Relaxed surfaces of Ca3Mg2FeC6O18 (P-1)

Miller indices refer to the conventional cell with roughly a = 4.9 Å, b = 6.1 Å, c = 12.5 Å, alpha = 100.0°, beta = 90.2°, gamma = 113.5°. A slab's termination, or an adsorbate's site, needn't be the most stable one. Unless it was free, the lattice is the bulk crystal's, which may come from another functional.

A (110) slab with H2O added as an adsorbate (24 C, 12 Ca, 4 Fe, 2 H, 8 Mg and 73 O atoms), relaxed in r2SCAN+U with the first 36 atoms held:
123
Lattice="9.0977 0 0 -1.5229 12.2794 0 0 0 25.4684" pbc="T T F"
O 0.939 2.753 6.376
O 3.479 6.866 6.419
O 5.981 10.995 6.367
O 6.158 3.618 6.544
O -0.523 7.804 6.491
O 2.087 11.794 6.542
C 1.494 1.829 7.03
O 3.488 4.728 7.042
C 4.027 5.912 7.028
C 6.5 10.069 7.049
O 0.942 0.651 7.099
O 5.218 0.989 7.066
O 7.826 5.029 7.051
O 1.133 9.187 7.067
Ca 7.631 0.879 7.202
C 7.188 3.915 7.217
Ca 1.092 4.926 7.208
C 0.515 8.055 7.181
O 5.901 8.918 7.158
Ca 3.531 9.094 7.164
C 3.102 12.126 7.223
Mg 4.424 2.89 7.297
Fe 6.902 6.99 7.268
Mg 0.336 11.097 7.302
O 2.59 2.04 7.708
O 5.121 6.089 7.73
O 7.609 10.254 7.712
O 0.992 7.155 7.985
O 7.658 3.06 8.083
O 3.604 11.281 8.077
O 4.878 3.187 9.25
O 0.817 11.406 9.244
O 7.405 7.309 9.297
O 3.435 8.278 9.342
O 7.496 0.052 9.395
O 0.942 4.136 9.393
O 2.593 5.53 9.926
Ca 2.396 1.37 10.012
O 0.015 1.464 9.998
C 5.371 2.273 10.014
Mg 8.211 3.348 10.03
Ca 4.955 5.436 10.005
C 7.896 6.367 10.026
Fe 1.611 7.458 10.021
Ca 7.379 9.569 9.975
C 1.277 10.484 10.022
Mg 4.126 11.538 10.037
C 8.517 0.333 10.13
O 4.775 1.14 10.097
C 1.977 4.415 10.105
O 7.317 5.224 10.056
C 4.439 8.524 10.12
O 0.645 9.369 10.102
O 5.02 9.664 10.062
O 6.416 2.514 10.713
O 2.325 10.699 10.724
O -0.165 6.588 10.752
O 2.426 3.554 10.942
O 4.871 7.607 10.903
O 7.444 11.738 10.952
O -0.319 3.638 12.01
O 4.673 11.806 12.022
O 2.221 7.785 12.081
O 4.798 4.669 12.243
O 7.272 8.781 12.224
O 2.243 0.564 12.27
C 0.133 2.767 12.834
C 2.666 6.863 12.848
Ca 6.245 1.711 12.94
O 3.873 1.954 12.875
Mg 2.998 3.837 12.924
C 5.843 4.881 12.95
O 2.1 5.714 12.895
O 6.47 6.001 12.88
O -0.204 10.137 12.919
C 5.137 10.947 12.852
Mg -1.085 12.023 12.933
C 3.274 0.822 12.993
O 8.638 1.636 12.974
Ca -0.258 5.802 13.002
Fe 5.501 7.91 12.959
C -0.789 8.999 12.953
O 4.521 9.835 13.05
Ca 2.161 9.977 12.991
O 6.185 11.222 13.542
O 1.153 3.054 13.57
O 3.672 7.109 13.625
O 6.307 3.954 13.718
O -0.313 8.056 13.689
O 2.218 12.213 13.798
O 0.89 0.006 14.909
O 3.603 4.15 14.877
O 6.08 8.178 15.027
O 6.096 1.016 15.164
O -0.498 5.071 15.258
O 1.971 9.256 15.254
Ca 0.976 2.192 15.747
C 3.999 3.241 15.708
Mg 6.768 4.244 15.66
Fe 0.188 8.365 15.716
Ca 6 10.439 15.719
Mg 4.217 0.204 15.831
O 3.341 2.138 15.795
Ca 3.561 6.319 15.799
O 1.193 6.435 15.785
C 6.576 7.272 15.813
C -0.129 11.436 15.765
C 7.125 1.235 15.921
O 7.688 2.411 15.896
C 0.617 5.275 15.905
O 5.959 6.136 15.928
O -0.749 10.308 15.925
O 3.616 10.608 15.924
C 3.059 9.438 15.964
O 5.02 3.458 16.449
O 0.894 11.748 16.431
O 7.627 7.512 16.486
O 1.165 4.358 16.577
O 3.58 8.49 16.609
O 7.602 0.319 16.658
H 4.955 1.824 17.56
O 4.862 0.865 17.733
H 5.748 0.559 17.966

A (110) slab with H2O added as an adsorbate (24 C, 12 Ca, 4 Fe, 2 H, 8 Mg and 73 O atoms), relaxed in r2SCAN+U with the first 36 atoms held:
123
Lattice="9.0977 0 0 -1.5229 12.2794 0 0 0 25.4684" pbc="T T F"
O 0.939 2.753 6.376
O 3.479 6.866 6.419
O 5.981 10.995 6.367
O 6.158 3.618 6.544
O -0.523 7.804 6.491
O 2.087 11.794 6.542
C 1.494 1.829 7.03
O 3.488 4.728 7.042
C 4.027 5.912 7.028
C 6.5 10.069 7.049
O 0.942 0.651 7.099
O 5.218 0.989 7.066
O 7.826 5.029 7.051
O 1.133 9.187 7.067
Ca 7.631 0.879 7.202
C 7.188 3.915 7.217
Ca 1.092 4.926 7.208
C 0.515 8.055 7.181
O 5.901 8.918 7.158
Ca 3.531 9.094 7.164
C 3.102 12.126 7.223
Mg 4.424 2.89 7.297
Fe 6.902 6.99 7.268
Mg 0.336 11.097 7.302
O 2.59 2.04 7.708
O 5.121 6.089 7.73
O 7.609 10.254 7.712
O 0.992 7.155 7.985
O 7.658 3.06 8.083
O 3.604 11.281 8.077
O 4.878 3.187 9.25
O 0.817 11.406 9.244
O 7.405 7.309 9.297
O 3.435 8.278 9.342
O 7.496 0.052 9.395
O 0.942 4.136 9.393
O 2.596 5.529 9.922
Ca 2.386 1.385 9.99
O 0.01 1.463 10.005
C 5.365 2.275 10.022
Mg 8.206 3.346 10.031
O 7.32 5.222 10.048
Ca 4.956 5.434 10.009
C 7.899 6.365 10.02
Fe 1.615 7.457 10.017
Ca 7.379 9.568 9.976
C 1.278 10.487 10.023
Mg 4.128 11.542 10.042
C 8.513 0.332 10.135
O 4.767 1.142 10.104
C 1.977 4.416 10.107
C 4.442 8.526 10.115
O 0.645 9.372 10.11
O 5.019 9.668 10.058
O 6.405 2.518 10.727
O -0.158 6.584 10.741
O 2.327 10.703 10.724
O 2.421 3.559 10.949
O 4.885 7.61 10.892
O 7.435 11.735 10.958
O -0.325 3.635 12.009
O 4.692 11.81 12.03
O 2.245 7.774 12.067
O 2.216 0.602 12.232
O 4.78 4.678 12.249
O 7.293 8.778 12.231
C 0.122 2.766 12.838
C 2.687 6.857 12.846
C 3.255 0.836 12.941
O 3.857 1.969 12.876
Mg 2.986 3.85 12.944
C 5.837 4.878 12.942
O 2.103 5.718 12.905
O 6.483 5.985 12.854
Fe 5.517 7.904 12.949
O -0.193 10.151 12.917
C 5.144 10.953 12.87
Mg -1.093 12.024 12.935
O 8.627 1.635 12.981
Ca 6.24 1.708 12.965
Ca -0.248 5.806 12.981
C -0.764 9.005 12.951
Ca 2.173 9.942 12.968
O 4.532 9.837 13.053
O 1.14 3.054 13.577
O 3.696 7.101 13.613
O 6.177 11.236 13.583
O 6.288 3.949 13.715
O -0.262 8.065 13.676
O 2.214 12.197 13.707
O 0.974 0.021 14.889
O 3.505 4.12 14.929
O 6.161 8.176 14.984
O 6.015 1.061 15.239
O -0.501 5.086 15.223
O 2.019 9.243 15.257
Mg 4.18 0.233 15.656
Ca 0.955 2.194 15.743
Mg 6.768 4.243 15.652
Fe 0.232 8.368 15.71
C -0.082 11.437 15.749
C 3.995 3.246 15.752
O 1.205 6.387 15.849
C 6.638 7.276 15.788
Ca 5.994 10.401 15.764
C 7.11 1.243 15.923
O 3.365 2.118 15.909
O 7.679 2.416 15.869
C 0.561 5.272 15.949
O 6.018 6.149 15.908
Ca 3.629 6.365 15.863
C 3.118 9.506 15.923
O -0.722 10.324 15.907
O 3.6 10.707 15.857
O 5.039 3.51 16.423
O 0.953 11.724 16.418
O 7.68 7.525 16.476
O 3.742 8.607 16.543
O 7.652 0.306 16.567
O 0.975 4.336 16.71
H 2.318 4.868 17.668
O 3.176 5.287 17.92
H 3.789 4.566 18.097

A (110) slab with H2O added as an adsorbate (24 C, 12 Ca, 4 Fe, 2 H, 8 Mg and 73 O atoms), relaxed in r2SCAN+U with the first 36 atoms held:
123
Lattice="9.0977 0 0 -1.5229 12.2794 0 0 0 25.4684" pbc="T T F"
O 0.939 2.753 6.376
O 3.479 6.866 6.419
O 5.981 10.995 6.367
O 6.158 3.618 6.544
O -0.523 7.804 6.491
O 2.087 11.794 6.542
C 1.494 1.829 7.03
O 3.488 4.728 7.042
C 4.027 5.912 7.028
C 6.5 10.069 7.049
O 0.942 0.651 7.099
O 5.218 0.989 7.066
O 7.826 5.029 7.051
O 1.133 9.187 7.067
Ca 7.631 0.879 7.202
C 7.188 3.915 7.217
Ca 1.092 4.926 7.208
C 0.515 8.055 7.181
O 5.901 8.918 7.158
Ca 3.531 9.094 7.164
C 3.102 12.126 7.223
Mg 4.424 2.89 7.297
Fe 6.902 6.99 7.268
Mg 0.336 11.097 7.302
O 2.59 2.04 7.708
O 5.121 6.089 7.73
O 7.609 10.254 7.712
O 0.992 7.155 7.985
O 7.658 3.06 8.083
O 3.604 11.281 8.077
O 4.878 3.187 9.25
O 0.817 11.406 9.244
O 7.405 7.309 9.297
O 3.435 8.278 9.342
O 7.496 0.052 9.395
O 0.942 4.136 9.393
O 2.597 5.527 9.924
Ca 2.385 1.373 9.989
O 0.008 1.471 9.996
C 5.365 2.271 10.017
Mg 8.204 3.352 10.035
Ca 4.96 5.43 10.014
C 7.893 6.37 10.031
Fe 1.608 7.447 10.022
Ca 7.375 9.584 9.963
C 1.28 10.487 10.022
Mg 4.13 11.546 10.037
C 8.513 0.339 10.134
O 4.766 1.138 10.089
C 1.982 4.411 10.1
O 7.318 5.226 10.054
C 4.438 8.527 10.12
O 0.645 9.373 10.119
O 5.017 9.667 10.06
O 6.405 2.509 10.724
O 2.334 10.7 10.714
O -0.173 6.596 10.766
O 2.438 3.545 10.928
O 4.876 7.613 10.905
O 7.438 11.748 10.96
O -0.321 3.661 12.01
O 4.685 11.822 12.015
O 2.239 7.741 12.083
O 2.222 0.578 12.235
O 7.218 8.84 12.209
O 4.817 4.652 12.254
C 0.133 2.777 12.821
C 3.266 0.8 12.942
O 8.628 1.65 12.949
O 3.884 1.921 12.861
Mg 3.013 3.8 12.91
O 2.127 5.67 12.885
O 6.494 5.981 12.889
C 2.69 6.819 12.851
C -0.832 9.039 12.926
Ca 2.138 9.921 12.939
O -0.237 10.172 12.91
C 5.124 10.976 12.871
Ca 6.262 1.709 12.968
C 5.863 4.866 12.962
Ca -0.231 5.81 13.035
Fe 5.494 7.905 12.956
Mg -1.101 12.058 12.952
O 4.506 9.87 13.077
O 1.161 3.045 13.547
O 3.688 7.065 13.635
O -0.351 8.083 13.64
O 6.159 11.271 13.582
O 6.317 3.94 13.739
O 2.208 12.156 13.714
O 0.949 0.08 14.931
O 3.546 4.031 14.876
O 6.058 8.174 14.998
O 6.012 0.996 15.238
O 1.929 9.277 15.21
O -0.464 4.967 15.309
O 1.136 6.507 15.565
Mg 4.169 0.153 15.664
C 4.028 3.187 15.742
Mg 6.769 4.221 15.688
Fe 0.132 8.432 15.655
Ca 5.924 10.41 15.724
Ca 1.025 2.343 15.815
Ca 3.504 6.207 15.812
C 6.559 7.265 15.78
C -0.129 11.465 15.759
O 3.419 2.055 15.901
O 7.659 2.346 15.922
C 0.655 5.339 15.864
O 5.948 6.133 15.902
C 3.011 9.419 15.935
O -0.809 10.368 15.911
O 3.568 10.594 15.948
C 7.057 1.201 15.985
O 5.036 3.509 16.436
O 7.62 7.512 16.439
O 0.928 11.677 16.429
O 3.529 8.447 16.541
O 1.327 4.557 16.595
O 7.5 0.264 16.723
H 8.886 0.807 17.66
O 0.644 1.245 17.882
H 1.282 0.536 18.022

A (110) slab with NH3 added as an adsorbate (24 C, 12 Ca, 4 Fe, 3 H, 8 Mg, 1 N and 72 O atoms), relaxed in r2SCAN+U with the first 36 atoms held:
124
Lattice="9.0977 0 0 -1.5229 12.2794 0 0 0 25.4684" pbc="T T F"
O 0.939 2.753 6.376
O 3.479 6.866 6.419
O 5.981 10.995 6.367
O 6.158 3.618 6.544
O -0.523 7.804 6.491
O 2.087 11.794 6.542
C 1.494 1.829 7.03
O 3.488 4.728 7.042
C 4.027 5.912 7.028
C 6.5 10.069 7.049
O 0.942 0.651 7.099
O 5.218 0.989 7.066
O 7.826 5.029 7.051
O 1.133 9.187 7.067
Ca 7.631 0.879 7.202
C 7.188 3.915 7.217
Ca 1.092 4.926 7.208
C 0.515 8.055 7.181
O 5.901 8.918 7.158
Ca 3.531 9.094 7.164
C 3.102 12.126 7.223
Mg 4.424 2.89 7.297
Fe 6.902 6.99 7.268
Mg 0.336 11.097 7.302
O 2.59 2.04 7.708
O 5.121 6.089 7.73
O 7.609 10.254 7.712
O 0.992 7.155 7.985
O 7.658 3.06 8.083
O 3.604 11.281 8.077
O 4.878 3.187 9.25
O 0.817 11.406 9.244
O 7.405 7.309 9.297
O 3.435 8.278 9.342
O 7.496 0.052 9.395
O 0.942 4.136 9.393
O 2.601 5.522 9.927
Ca 2.388 1.374 9.991
O 0.01 1.465 10.003
C 5.361 2.272 10.022
Mg 8.199 3.343 10.027
O 7.323 5.222 10.045
Ca 4.965 5.424 10.032
C 7.901 6.364 10.018
Fe 1.616 7.452 10.013
Ca 7.379 9.57 9.971
C 1.279 10.487 10.023
Mg 4.128 11.55 10.043
C 8.515 0.332 10.134
O 4.763 1.139 10.089
C 1.98 4.411 10.104
C 4.441 8.527 10.115
O 0.646 9.373 10.114
O 5.018 9.669 10.058
O 6.396 2.514 10.735
O -0.155 6.581 10.739
O 2.331 10.702 10.719
O 2.424 3.549 10.942
O 4.882 7.611 10.894
O 7.442 11.735 10.954
O -0.353 3.634 12.004
O 4.69 11.848 12.028
O 2.243 7.765 12.063
O 2.23 0.577 12.238
O 7.292 8.778 12.217
O 4.793 4.655 12.287
C 0.119 2.76 12.812
C 2.685 6.854 12.846
C 3.27 0.812 12.949
O 3.875 1.941 12.875
Mg 2.994 3.824 12.921
O 2.107 5.714 12.921
O 6.48 5.992 12.86
Fe 5.516 7.925 12.94
C -0.771 9.001 12.948
O -0.202 10.147 12.929
C 5.137 10.979 12.857
Mg -1.088 12.023 12.937
O 8.636 1.625 12.956
Ca 6.258 1.755 13.01
C 5.841 4.884 12.995
Ca -0.265 5.797 12.99
Ca 2.165 9.936 12.957
O 4.523 9.864 13.03
O 1.148 3.048 13.531
O 3.697 7.107 13.613
O 6.176 11.252 13.57
O -0.276 8.054 13.669
O 2.22 12.173 13.722
O 6.283 3.991 13.809
O 0.96 0.021 14.914
O 3.431 4.057 14.908
O 6.171 8.263 14.949
O -0.456 5.091 15.222
O 1.993 9.236 15.232
O 6.024 1.006 15.269
Mg 4.195 0.174 15.672
Ca 0.993 2.24 15.699
Fe 0.19 8.38 15.697
Ca 5.999 10.462 15.744
O 7.698 2.377 15.823
C 3.955 3.222 15.761
Mg 6.799 4.272 15.829
O 5.92 6.234 15.842
Ca 3.556 6.258 15.774
C 6.577 7.338 15.758
C -0.089 11.432 15.765
C 7.122 1.219 15.943
O 3.389 2.064 15.908
C 0.608 5.294 15.942
O 1.201 6.452 15.874
C 3.085 9.428 15.93
O -0.737 10.321 15.925
O 3.606 10.618 15.924
O 4.954 3.577 16.45
O 0.955 11.698 16.427
O 7.61 7.541 16.489
O 3.652 8.478 16.532
O 7.645 0.31 16.645
O 1.098 4.375 16.664
N 7.333 4.653 17.9
H 7.442 5.662 17.966
H 8.207 4.232 18.193
H 6.612 4.366 18.55

A (110) slab with NH3 added as an adsorbate (24 C, 12 Ca, 4 Fe, 3 H, 8 Mg, 1 N and 72 O atoms), relaxed in r2SCAN+U with the first 36 atoms held:
124
Lattice="9.0977 0 0 -1.5229 12.2794 0 0 0 25.4684" pbc="T T F"
O 0.939 2.753 6.376
O 3.479 6.866 6.419
O 5.981 10.995 6.367
O 6.158 3.618 6.544
O -0.523 7.804 6.491
O 2.087 11.794 6.542
C 1.494 1.829 7.03
O 3.488 4.728 7.042
C 4.027 5.912 7.028
C 6.5 10.069 7.049
O 0.942 0.651 7.099
O 5.218 0.989 7.066
O 7.826 5.029 7.051
O 1.133 9.187 7.067
Ca 7.631 0.879 7.202
C 7.188 3.915 7.217
Ca 1.092 4.926 7.208
C 0.515 8.055 7.181
O 5.901 8.918 7.158
Ca 3.531 9.094 7.164
C 3.102 12.126 7.223
Mg 4.424 2.89 7.297
Fe 6.902 6.99 7.268
Mg 0.336 11.097 7.302
O 2.59 2.04 7.708
O 5.121 6.089 7.73
O 7.609 10.254 7.712
O 0.992 7.155 7.985
O 7.658 3.06 8.083
O 3.604 11.281 8.077
O 4.878 3.187 9.25
O 0.817 11.406 9.244
O 7.405 7.309 9.297
O 3.435 8.278 9.342
O 7.496 0.052 9.395
O 0.942 4.136 9.393
O 2.596 5.528 9.926
Ca 2.385 1.375 9.99
O 0.009 1.469 9.999
C 5.365 2.271 10.017
Mg 8.204 3.35 10.036
Ca 4.959 5.431 10.014
C 7.894 6.369 10.03
Fe 1.609 7.448 10.021
Ca 7.376 9.582 9.966
C 1.28 10.487 10.022
Mg 4.13 11.546 10.037
C 8.513 0.337 10.135
O 4.766 1.139 10.09
C 1.981 4.412 10.102
O 7.318 5.225 10.054
C 4.439 8.526 10.118
O 0.646 9.373 10.12
O 5.018 9.667 10.058
O 6.405 2.51 10.724
O 2.333 10.702 10.715
O -0.172 6.594 10.764
O 2.434 3.546 10.932
O 4.879 7.613 10.903
O 7.437 11.746 10.961
O -0.327 3.654 12.013
O 4.687 11.823 12.014
O 2.242 7.745 12.081
O 2.218 0.581 12.237
O 7.228 8.829 12.214
O 4.807 4.658 12.253
C 0.131 2.775 12.829
C 3.265 0.803 12.94
O 3.881 1.926 12.86
Mg 3.005 3.803 12.916
O 2.122 5.678 12.891
O 6.489 5.981 12.887
C 2.689 6.824 12.85
C -0.823 9.031 12.932
Ca 2.144 9.922 12.942
O -0.231 10.166 12.915
C 5.128 10.973 12.864
O 8.629 1.646 12.964
Ca 6.26 1.709 12.969
C 5.854 4.868 12.96
Ca -0.237 5.805 13.03
Fe 5.498 7.905 12.957
Mg -1.099 12.053 12.956
O 4.509 9.865 13.064
O 1.157 3.05 13.554
O 3.69 7.069 13.632
O -0.339 8.076 13.646
O 6.163 11.263 13.577
O 6.305 3.941 13.738
O 2.211 12.159 13.708
O 0.945 0.06 14.942
O 3.531 4.04 14.883
O 6.069 8.181 15.003
O 6.012 1.013 15.232
O 1.948 9.26 15.21
O -0.48 4.996 15.3
O 1.152 6.49 15.61
Mg 4.184 0.156 15.654
C 4.018 3.196 15.747
Mg 6.761 4.223 15.682
Fe 0.151 8.417 15.665
Ca 5.951 10.428 15.729
Ca 1.011 2.305 15.819
Ca 3.519 6.218 15.807
C 6.567 7.272 15.786
C -0.112 11.45 15.768
O 3.422 2.058 15.899
O 7.654 2.363 15.929
C 0.638 5.329 15.882
O 5.951 6.141 15.908
C 3.028 9.415 15.936
O -0.784 10.348 15.927
O 3.585 10.591 15.934
C 7.062 1.208 15.984
O 5.021 3.53 16.447
O 7.627 7.514 16.448
O 0.951 11.671 16.42
O 1.269 4.521 16.621
O 3.542 8.451 16.559
O 7.511 0.27 16.704
H -0.095 0.914 18.027
N 0.814 1.37 18.106
H 1.509 0.647 18.256
H 0.799 1.97 18.921

A (110) slab with NH3 added as an adsorbate (24 C, 12 Ca, 4 Fe, 3 H, 8 Mg, 1 N and 72 O atoms), relaxed in r2SCAN+U with the first 36 atoms held:
124
Lattice="9.0977 0 0 -1.5229 12.2794 0 0 0 25.4684" pbc="T T F"
O 0.939 2.753 6.376
O 3.479 6.866 6.419
O 5.981 10.995 6.367
O 6.158 3.618 6.544
O -0.523 7.804 6.491
O 2.087 11.794 6.542
C 1.494 1.829 7.03
O 3.488 4.728 7.042
C 4.027 5.912 7.028
C 6.5 10.069 7.049
O 0.942 0.651 7.099
O 5.218 0.989 7.066
O 7.826 5.029 7.051
O 1.133 9.187 7.067
Ca 7.631 0.879 7.202
C 7.188 3.915 7.217
Ca 1.092 4.926 7.208
C 0.515 8.055 7.181
O 5.901 8.918 7.158
Ca 3.531 9.094 7.164
C 3.102 12.126 7.223
Mg 4.424 2.89 7.297
Fe 6.902 6.99 7.268
Mg 0.336 11.097 7.302
O 2.59 2.04 7.708
O 5.121 6.089 7.73
O 7.609 10.254 7.712
O 0.992 7.155 7.985
O 7.658 3.06 8.083
O 3.604 11.281 8.077
O 4.878 3.187 9.25
O 0.817 11.406 9.244
O 7.405 7.309 9.297
O 3.435 8.278 9.342
O 7.496 0.052 9.395
O 0.942 4.136 9.393
O 2.6 5.523 9.925
Ca 2.388 1.374 9.99
O 0.011 1.464 10.003
C 5.361 2.273 10.021
Mg 8.201 3.343 10.028
Ca 4.962 5.426 10.029
C 7.901 6.365 10.019
Fe 1.616 7.454 10.012
Ca 7.378 9.57 9.971
C 1.279 10.487 10.023
Mg 4.128 11.549 10.044
C 8.515 0.332 10.134
O 4.764 1.139 10.091
C 1.98 4.412 10.103
O 7.322 5.223 10.052
C 4.44 8.526 10.117
O 0.645 9.373 10.114
O 5.017 9.669 10.061
O 6.398 2.515 10.734
O -0.154 6.584 10.737
O 2.331 10.702 10.72
O 2.427 3.549 10.94
O 4.878 7.61 10.896
O 7.441 11.735 10.954
O -0.348 3.63 12.007
O 4.69 11.848 12.032
O 2.237 7.761 12.063
O 2.236 0.576 12.239
O 7.297 8.783 12.215
O 4.799 4.659 12.285
C 0.124 2.754 12.815
C 2.675 6.851 12.85
C 3.276 0.811 12.949
O 3.879 1.942 12.875
Mg 2.995 3.825 12.918
O 2.098 5.709 12.921
O 6.466 6.016 12.869
Fe 5.509 7.935 12.944
C -0.77 9.003 12.948
O -0.196 10.149 12.932
C 5.14 10.977 12.856
Mg -1.083 12.022 12.936
O 8.637 1.621 12.958
Ca 6.263 1.765 13.006
C 5.84 4.898 12.999
Ca -0.274 5.798 12.978
Ca 2.164 9.931 12.959
O 4.526 9.859 13.025
O 1.155 3.039 13.532
O 3.68 7.107 13.622
O 6.179 11.245 13.568
O -0.278 8.057 13.672
O 2.226 12.174 13.723
O 6.293 4.009 13.809
O 0.964 0.024 14.91
O 3.449 4.06 14.901
O 6.168 8.272 14.959
O -0.442 5.104 15.213
O 1.996 9.255 15.24
O 6.038 1.016 15.263
Mg 4.207 0.18 15.671
Ca 1.009 2.238 15.706
Fe 0.202 8.379 15.701
Ca 6.015 10.473 15.749
O 7.71 2.389 15.821
C 3.973 3.233 15.759
Mg 6.811 4.287 15.832
O 5.93 6.238 15.845
Ca 3.571 6.259 15.778
C 6.58 7.346 15.763
C -0.08 11.442 15.765
C 7.133 1.232 15.943
O 3.408 2.075 15.912
C 0.622 5.303 15.931
O 1.215 6.459 15.868
C 3.089 9.436 15.94
O -0.722 10.329 15.931
O 3.622 10.621 15.929
O 0.961 11.722 16.427
O 4.967 3.596 16.45
O 7.616 7.551 16.489
O 3.642 8.482 16.548
O 7.652 0.324 16.65
O 1.109 4.379 16.652
N 7.406 4.689 17.886
H 7.456 5.704 17.934
H 8.325 4.334 18.125
H 6.748 4.37 18.585

A (110) slab (24 C, 12 Ca, 4 Fe, 8 Mg and 72 O atoms), relaxed in r2SCAN+U with the first 36 atoms held:
120
Lattice="9.0977 0 0 -1.5229 12.2794 0 0 0 25.4684" pbc="T T F"
O 0.939 2.753 6.376
O 3.479 6.866 6.419
O 5.981 10.995 6.367
O 6.158 3.618 6.544
O -0.523 7.804 6.491
O 2.087 11.794 6.542
C 1.494 1.829 7.03
O 3.488 4.728 7.042
C 4.027 5.912 7.028
C 6.5 10.069 7.049
O 0.942 0.651 7.099
O 5.218 0.989 7.066
O 7.826 5.029 7.051
O 1.133 9.187 7.067
Ca 7.631 0.879 7.202
C 7.188 3.915 7.217
Ca 1.092 4.926 7.208
C 0.515 8.055 7.181
O 5.901 8.918 7.158
Ca 3.531 9.094 7.164
C 3.102 12.126 7.223
Mg 4.424 2.89 7.297
Fe 6.902 6.99 7.268
Mg 0.336 11.097 7.302
O 2.59 2.04 7.708
O 5.121 6.089 7.73
O 7.609 10.254 7.712
O 0.992 7.155 7.985
O 7.658 3.06 8.083
O 3.604 11.281 8.077
O 4.878 3.187 9.25
O 0.817 11.406 9.244
O 7.405 7.309 9.297
O 3.435 8.278 9.342
O 7.496 0.052 9.395
O 0.942 4.136 9.393
O 2.597 5.526 9.927
Ca 2.389 1.377 9.992
O 0.011 1.465 10.002
C 5.365 2.275 10.021
Mg 8.206 3.346 10.033
Ca 4.958 5.435 10.01
C 7.898 6.366 10.023
Fe 1.614 7.454 10.017
Ca 7.38 9.57 9.975
C 1.28 10.487 10.022
Mg 4.13 11.544 10.04
C 8.515 0.333 10.133
O 4.769 1.141 10.098
C 1.978 4.413 10.106
O 7.321 5.223 10.053
C 4.441 8.526 10.116
O 0.647 9.372 10.112
O 5.02 9.668 10.057
O 6.404 2.518 10.73
O -0.161 6.587 10.747
O 2.332 10.702 10.718
O 2.423 3.551 10.944
O 4.879 7.611 10.897
O 7.44 11.738 10.956
O -0.324 3.636 12.014
O 4.697 11.823 12.025
O 2.241 7.764 12.071
O 2.239 0.579 12.238
O 7.282 8.787 12.223
O 4.786 4.675 12.251
C 0.127 2.762 12.836
C 3.279 0.822 12.945
O 3.874 1.956 12.867
Mg 2.988 3.831 12.926
C 5.838 4.89 12.948
O 2.098 5.707 12.91
O 6.47 6.005 12.858
C 2.676 6.849 12.854
C -0.777 9.009 12.945
O -0.201 10.153 12.916
C 5.141 10.962 12.864
Mg -1.086 12.029 12.936
O 8.63 1.631 12.97
Ca 6.253 1.72 12.975
Ca -0.261 5.804 12.995
Fe 5.503 7.922 12.954
O 4.523 9.848 13.042
Ca 2.161 9.94 12.958
O 1.146 3.043 13.572
O 3.679 7.097 13.631
O 6.175 11.24 13.578
O 6.3 3.971 13.725
O -0.281 8.067 13.671
O 2.244 12.189 13.716
O 0.988 0.036 14.887
O 3.514 4.092 14.889
O 6.132 8.22 14.984
O 2.001 9.285 15.238
O 6.054 1.06 15.26
O -0.489 5.121 15.256
Mg 4.221 0.206 15.67
C 4.015 3.25 15.744
Mg 6.782 4.279 15.667
Fe 0.217 8.387 15.701
Ca 1.01 2.218 15.766
Ca 3.589 6.279 15.808
O 1.217 6.459 15.811
C 6.606 7.32 15.789
Ca 6.03 10.447 15.764
C -0.065 11.46 15.752
C 7.148 1.269 15.94
O 3.425 2.106 15.901
O 7.7 2.448 15.876
C 0.621 5.308 15.919
O 5.987 6.188 15.904
C 3.095 9.464 15.937
O -0.705 10.348 15.919
O 3.634 10.647 15.922
O 5.028 3.585 16.428
O 0.967 11.753 16.423
O 7.644 7.57 16.481
O 3.644 8.51 16.548
O 7.703 0.343 16.59
O 1.143 4.381 16.598
